Relaxed surfaces of K3SC4 (R-3m)

Miller indices refer to the conventional cell with roughly a = 5.0 Å, c = 106.0 Å. A slab's termination, or an adsorbate's site, needn't be the most stable one. Unless it was free, the lattice is the bulk crystal's, which may come from another functional.

A (0001) slab (16 C, 12 K and 4 S atoms), relaxed in r2SCAN+rVV10 with the first 19 atoms held:
32
Lattice="4.9633 0 0 -2.4816 4.2983 0 0 0 48.4568" pbc="T T F"
S 0 2.866 13.294
K 0 0 14.479
K 0 2.866 16.545
S 0 0 17.729
K 2.482 1.433 18.913
K 0 0 20.98
S 2.482 1.433 22.175
K 0 2.866 23.243
K 2.482 1.433 26.042
C 0 0 28.76
C 1.24 0.716 28.774
C 3.723 0.716 28.774
C -1.24 2.15 28.774
C 1.24 2.15 28.774
C 0 2.866 28.759
C 2.482 2.866 28.774
C 0 4.298 28.774
K 2.482 1.433 31.513
K 0 0 35.206
K 0 0 7.674
S 2.482 1.433 8.85
K 0 2.866 10.046
K 2.482 1.433 12.11
C 1.242 0.717 37.938
C 3.721 0.717 37.938
C 0 1.434 37.938
C 2.482 1.433 37.944
C 0 2.866 37.944
C 2.482 2.864 37.938
C -1.24 3.581 37.938
C 1.24 3.581 37.938
K 0 0 40.672

A (0001) slab (16 C, 12 K and 4 S atoms), relaxed in r2SCAN+rVV10:
32
Lattice="4.9633 0 0 -2.4816 4.2983 0 0 0 47.5632" pbc="T T F"
K 0 0 7.708
C 1.241 0.717 10.469
C 3.722 0.717 10.469
C 0 1.433 10.469
C 2.482 1.433 10.475
C 0 2.866 10.475
C 2.482 2.865 10.469
C -1.24 3.582 10.469
C 1.24 3.582 10.469
K 0 0 13.23
K 0 2.866 16.051
S 0 0 17.121
K 2.482 1.433 18.315
K 0 0 20.383
S 2.482 1.433 21.565
K 0 2.866 22.749
K 2.482 1.433 24.814
S 0 2.866 25.998
K 0 0 27.18
K 0 2.866 29.248
S 0 0 30.442
K 2.482 1.433 31.512
K 0 0 34.333
C 1.241 0.717 37.094
C 3.722 0.717 37.094
C 0 1.433 37.094
C 2.482 1.433 37.088
C 0 2.866 37.088
C 2.482 2.865 37.094
C -1.24 3.582 37.094
C 1.24 3.582 37.094
K 0 0 39.855
